Relaxed structures: Pnma NiSi(111) on Pnnm CuSe2(010)

1 cell of NiSi(111) on 2 of CuSe2(010), with [01-1] along [101]; the film is strained by +2.5% and −3.9% in the plane and +0.6% along its normal. The learned potential PET-MAD placed the film on the substrate, for up to three pairs of terminations. DFT then relaxed up to 6 Å on each side of the interface, with the rest of the substrate held and the rest of the film rigid, and the same atoms of each slab alone.

The interface (8 Cu, 20 Ni, 16 Se and 20 Si atoms), relaxed in r2SCAN+rVV10:
64
Lattice="3.7371 5.006 0 -3.7371 5.006 0 0 0 38.4" pbc="T T F"
Se -0.009 3.913 7.145
Se -0.009 8.919 7.145
Cu -1.877 2.552 8.057
Cu 1.86 2.552 8.057
Se -0.006 0.889 8.419
Se -0.006 5.895 8.419
Se -1.874 3.469 10.338
Se 1.863 3.469 10.338
Cu -0.007 0.02 10.97
Cu -0.007 5.026 10.97
Se -1.872 6.569 11.7
Se 1.865 6.569 11.7
Se -0.032 4.09 13.5
Se 0.014 9.098 13.452
Cu 1.851 7.479 13.954
Cu 1.863 2.58 14.079
Se -0.002 1.027 14.826
Se -0.017 6.053 14.862
Se 2.042 3.491 16.497
Cu -3.53 4.896 16.91
Cu 0.132 4.986 16.937
Se -1.637 3.659 17.884
Se -2.319 6.743 18.061
Se 1.572 5.582 18.791
Ni -0.325 2.45 19.532
Si -1.991 4.263 20.143
Ni -1.782 6.607 20.384
Si 1.239 3.832 20.526
Si 0.437 6.519 20.597
Ni -0.289 8.627 20.948
Si -0.145 0.851 21.089
Ni -1.706 2.623 21.738
Ni -0.386 4.796 21.854
Si -1.981 6.538 22.683
Ni 1.882 3.813 22.943
Si 1.062 6.041 23.125
Si 0.421 8.63 23.121
Ni -0.411 0.9 23.338
Si -0.266 3.18 23.507
Ni -1.81 4.877 24.219
Ni -0.513 7.035 24.49
Si 1.646 3.741 25.206
Ni 1.781 6.013 25.437
Si 0.289 0.828 25.573
Si 0.972 8.288 25.665
Ni -0.521 3.101 25.803
Si -0.386 5.373 26.033
Ni -1.929 7.078 26.703
Ni 3.103 4.254 26.99
Si 1.538 5.965 27.71
Ni -2.042 3.231 27.919
Si 0.21 3.053 28.068
Si -2.845 5.48 28.125
Ni -0.602 5.329 28.325
Si -0.47 7.606 28.506
Ni 1.68 4.289 29.224
Ni -0.679 1.413 29.427
Si -2.25 3.104 30.262
Ni -2.253 5.385 30.37
Si 0.808 2.64 30.653
Ni -0.664 7.293 30.694
Si -0.126 4.9 30.767
Si 3.209 4.569 30.995
Ni 1.592 6.12 31.295

The slab of Pnnm CuSe2(010) alone (8 Cu and 16 Se atoms), relaxed in r2SCAN+rVV10:
24
Lattice="3.7371 5.006 0 -3.7371 5.006 0 0 0 24" pbc="T T F"
Se -0.009 3.913 6.581
Se -0.009 8.919 6.581
Cu -1.877 2.552 7.493
Cu 1.86 2.552 7.493
Se -0.006 0.889 7.854
Se -0.006 5.895 7.854
Se -1.874 3.469 9.774
Se 1.863 3.469 9.774
Cu -0.007 0.02 10.405
Cu -0.007 5.026 10.405
Se -1.872 6.569 11.136
Se 1.865 6.569 11.136
Se -0.003 4.067 12.889
Se -0.003 9.073 12.889
Cu -1.871 2.529 13.558
Cu 1.866 2.53 13.56
Se -0.003 0.981 14.232
Se -0.003 5.987 14.233
Se -1.871 3.437 16.201
Se 1.866 3.437 16.201
Cu -0.002 0.052 16.528
Cu -0.002 5.058 16.528
Se -1.871 6.413 17.424
Se 1.866 6.413 17.424

The strained slab of Pnma NiSi(111) alone (20 Ni and 20 Si atoms), relaxed in r2SCAN+rVV10:
40
Lattice="3.7371 5.006 0 -3.7371 5.006 0 0 0 25.6" pbc="T T F"
Ni -0.268 3.054 7.07
Si -1.895 4.598 7.371
Si 1.46 4.212 7.703
Si 0.534 6.524 7.719
Ni -1.72 6.864 7.739
Ni -0.138 8.78 8.04
Si -0.139 1.053 8.103
Ni -1.72 2.729 8.953
Ni -0.35 4.876 9.161
Si -1.945 6.561 9.914
Ni 1.925 3.828 10.108
Si 1.119 6.11 10.332
Si 0.437 8.686 10.266
Ni -0.369 0.925 10.471
Si -0.224 3.199 10.693
Ni -1.794 4.903 11.434
Ni -0.479 7.082 11.695
Si 1.677 3.782 12.392
Ni 1.812 6.054 12.622
Si 0.321 0.869 12.758
Si 1.003 8.329 12.851
Ni -0.49 3.143 12.989
Si -0.355 5.414 13.218
Ni -1.898 7.12 13.888
Ni 3.135 4.295 14.175
Si 1.57 6.006 14.896
Ni -2.011 3.272 15.105
Si 0.241 3.094 15.253
Si -2.813 5.521 15.31
Ni -0.571 5.37 15.51
Si -0.439 7.647 15.692
Ni 1.711 4.331 16.409
Ni -0.648 1.454 16.612
Si -2.219 3.145 17.448
Ni -2.222 5.427 17.555
Si 0.839 2.682 17.839
Ni -0.632 7.334 17.879
Si -0.095 4.941 17.952
Si 3.24 4.61 18.181
Ni 1.623 6.162 18.48

The interface (8 Cu, 20 Ni, 16 Se and 20 Si atoms), relaxed in r2SCAN+rVV10:
64
Lattice="3.7371 5.006 0 -3.7371 5.006 0 0 0 38.4" pbc="T T F"
Se -0.009 3.913 7.407
Se -0.009 8.919 7.407
Cu -1.877 2.552 8.319
Cu 1.86 2.552 8.319
Se -0.006 0.889 8.68
Se -0.006 5.895 8.68
Se -1.874 3.469 10.599
Se 1.863 3.469 10.599
Cu -0.007 0.02 11.231
Cu -0.007 5.026 11.231
Se -1.872 6.569 11.961
Se 1.865 6.569 11.961
Se 0.033 4.069 13.674
Se 0.005 9.065 13.689
Cu -1.852 7.503 14.323
Cu 1.869 7.499 14.319
Se 0.035 0.979 15.068
Se -0.034 5.937 15.098
Se -1.745 3.395 16.657
Se 2.013 3.366 17.002
Cu 0.094 9.835 17.199
Cu 0.102 4.73 17.367
Se 1.656 6.493 18.172
Se -1.89 5.774 18.655
Ni 1.641 3.188 19.339
Ni 3.199 5.474 19.61
Si 1.325 7.298 20.353
Si 0.113 4.252 20.616
Ni -2.158 4.508 20.628
Si 0.727 1.786 20.893
Ni -0.714 6.524 20.986
Si -0.659 8.805 21.067
Ni 1.586 5.555 21.797
Ni -0.906 2.759 22.136
Si -2.463 4.449 22.873
Ni -2.296 6.699 23.086
Si -0.036 6.533 23.188
Si 0.624 3.985 23.263
Ni -0.873 8.802 23.399
Si -0.741 1.065 23.65
Ni 1.435 7.778 24.372
Ni -0.965 4.951 24.633
Si 1.177 1.661 25.341
Ni 1.313 3.933 25.571
Si -0.179 8.76 25.708
Si 0.503 6.208 25.8
Ni 2.748 6.028 25.938
Si -0.855 3.293 26.167
Ni -2.415 4.998 26.863
Ni -1.105 7.185 27.117
Si 1.089 3.912 27.854
Ni 1.243 6.168 28.02
Si -0.255 0.989 28.223
Si 0.376 8.415 28.326
Ni -1.089 3.27 28.431
Si -0.906 5.536 28.64
Ni 1.231 2.261 29.345
Ni 2.546 4.441 29.709
Si 1.064 6.118 30.375
Ni 1.057 8.435 30.539
Si 0.327 0.712 30.846
Si -0.47 3.084 30.78
Ni -1.121 5.351 30.844
Si -0.935 7.564 31.045

The strained slab of Pnma NiSi(111) alone (20 Ni and 20 Si atoms), relaxed in r2SCAN+rVV10:
40
Lattice="3.7371 5.006 0 -3.7371 5.006 0 0 0 25.6" pbc="T T F"
Ni 1.823 3.456 7.071
Ni 2.887 5.7 7.441
Si 1.375 7.328 7.793
Si 0.119 4.395 8.085
Si 0.887 1.795 8.162
Ni -2.13 4.572 8.183
Ni -0.637 6.567 8.49
Si -0.5 8.862 8.685
Ni 1.558 5.591 9.445
Ni -0.782 2.708 9.555
Si -2.371 4.405 10.377
Ni -2.28 6.685 10.553
Si -0.034 6.54 10.721
Si 0.652 3.953 10.773
Ni -0.831 8.797 10.948
Si -0.679 1.065 11.152
Ni 1.493 7.752 11.881
Ni -0.933 4.931 12.156
Si -2.509 6.637 12.847
Ni 1.363 3.903 13.078
Si -0.129 8.73 13.214
Si 0.554 6.178 13.306
Ni 2.798 5.998 13.444
Si -0.804 3.263 13.674
Ni -2.364 4.968 14.369
Ni -1.054 7.155 14.623
Si 1.14 3.882 15.361
Ni 1.293 6.138 15.527
Si -0.205 0.959 15.73
Si 0.426 8.385 15.832
Ni -1.038 3.24 15.937
Si -0.855 5.506 16.146
Ni 1.281 2.231 16.852
Ni 2.596 4.411 17.216
Si 1.114 6.089 17.881
Ni 1.107 8.405 18.046
Si -0.419 3.054 18.286
Si 0.378 0.682 18.353
Ni -1.071 5.321 18.351
Si -0.884 7.534 18.551

The interface (8 Cu, 20 Ni, 16 Se and 20 Si atoms), relaxed in r2SCAN+rVV10:
64
Lattice="3.7371 5.006 0 -3.7371 5.006 0 0 0 38.4" pbc="T T F"
Se -0.009 3.913 7.25
Se -0.009 8.919 7.25
Cu -1.877 2.552 8.162
Cu 1.86 2.552 8.162
Se -0.006 0.889 8.523
Se -0.006 5.895 8.523
Se -1.874 3.469 10.442
Se 1.863 3.469 10.442
Cu -0.007 0.02 11.074
Cu -0.007 5.026 11.074
Se -1.872 6.569 11.804
Se 1.865 6.569 11.804
Se 0.007 4.084 13.498
Se -0.013 9.077 13.495
Cu -1.868 2.514 14.147
Cu -1.864 7.506 14.18
Se 0.005 0.928 14.924
Se 0.008 5.946 14.918
Se -1.845 3.546 16.506
Se 1.795 3.484 16.563
Cu 0.002 9.821 17.27
Cu -0.078 4.852 17.547
Se 1.883 6.536 17.838
Se -1.877 6.595 17.996
Si -0.018 9.079 19.569
Ni 0.153 6.719 19.68
Si -0.433 4.357 19.93
Si -1.217 2.017 20.022
Si 1.592 2.488 20.247
Ni 1.703 4.774 20.33
Ni 0.195 0.757 21.165
Ni -2.201 3.605 21.273
Si -0.078 6.857 21.952
Ni 0.06 4.603 22.327
Si 2.322 4.763 22.505
Si -0.78 2.361 22.585
Ni 1.511 2.486 22.647
Si -2.09 5.221 22.883
Ni 0.068 8.475 23.575
Ni 1.361 6.322 23.886
Si -0.21 4.616 24.58
Ni -0.058 2.348 24.811
Si -1.549 7.532 24.948
Si 2.871 5.079 25.04
Ni -2.359 5.259 25.178
Si -2.225 2.987 25.408
Ni -0.034 6.286 26.08
Ni 1.262 4.103 26.375
Si -0.304 2.405 27.088
Ni 3.591 5.137 27.304
Si -1.616 5.296 27.458
Si -0.946 7.886 27.504
Ni 1.297 8.044 27.679
Si 1.401 5.765 27.883
Ni -0.173 4.052 28.666
Ni 1.211 1.927 28.776
Si 3.304 5.191 29.585
Ni -0.323 7.899 29.726
Si -1.852 3.147 30.034
Si -1.067 5.724 30.103
Ni 1.189 5.917 30.098
Si 1.39 3.649 30.422
Ni -0.139 2.06 30.8
Ni -2.722 4.798 31.206

The strained slab of Pnma NiSi(111) alone (20 Ni and 20 Si atoms), relaxed in r2SCAN+rVV10:
40
Lattice="3.7371 5.006 0 -3.7371 5.006 0 0 0 25.6" pbc="T T F"
Si -0.054 8.858 7.035
Si -1.303 2.031 7.218
Si -0.499 4.436 7.327
Ni 0.18 6.658 7.268
Ni 1.712 4.726 7.56
Si 1.721 2.393 7.659
Ni 0.212 0.757 8.353
Ni -2.195 3.592 8.725
Si -0.07 6.887 9.447
Ni 0.102 4.614 9.67
Si -0.717 2.32 9.845
Si 2.371 4.762 9.753
Ni 1.522 2.515 10.038
Si -2.078 5.261 10.211
Ni 0.119 8.547 10.972
Ni 1.431 6.353 11.214
Si -0.161 4.647 11.919
Ni -0.016 2.379 12.157
Si -1.508 7.563 12.293
Si 2.912 5.109 12.386
Ni -2.318 5.29 12.524
Si -2.183 3.018 12.753
Ni 0.008 6.317 13.426
Ni 1.304 4.134 13.721
Si -0.262 2.436 14.433
Ni -0.104 0.162 14.65
Si -1.575 5.327 14.804
Si -0.904 7.917 14.849
Ni 1.339 8.075 15.025
Si 1.442 5.796 15.228
Ni -0.131 4.083 16.012
Ni 1.253 1.958 16.122
Si 3.345 5.222 16.93
Ni -0.281 7.93 17.072
Si -1.811 3.178 17.38
Si -1.025 5.755 17.449
Ni 1.231 5.948 17.444
Si 1.432 3.68 17.768
Ni -0.098 2.091 18.145
Ni -2.68 4.829 18.552
